Relaxed structures: SbAuF6

One point defect at a time was put into SbAuF6: Au vacancy; Sb interstitial. The perfect cell has 32 atoms. Its lattice was held, and the atoms relaxed.

A neutral Au vacancy in SbAuF6 (P-1), 32-atom cell, spin-polarized, relaxed in PBEsol:
{"group": "P-1", "cell": {"a": 8.602, "b": 9.231, "c": 9.425, "alpha": 102.87, "beta": 114.81, "gamma": 105.67}, "sites": [["Au", "1g", 0, 0.5, 0.5], ["Au", "2i", 0.4998, 0.2588, 0.7416], ["F", "2i", 0.019, 0.4653, 0.1955], ["F", "2i", 0.0584, 0.9848, 0.7094], ["F", "2i", 0.0662, 0.2256, 0.5985], ["F", "2i", 0.0886, 0.7246, 0.1174], ["F", "2i", 0.2248, 0.7149, 0.6611], ["F", "2i", 0.2553, 0.2323, 0.1726], ["F", "2i", 0.2655, 0.05, 0.5585], ["F", "2i", 0.2657, 0.5305, 0.0786], ["F", "2i", 0.3939, 0.512, 0.6686], ["F", "2i", 0.4486, 0.0302, 0.1884], ["F", "2i", 0.449, 0.728, 0.5287], ["F", "2i", 0.4917, 0.2488, 0.0434], ["Sb", "1b", 0, 0, 0.5], ["Sb", "1c", 0, 0.5, 0], ["Sb", "2i", 0.497, 0.7451, 0.7498]]}
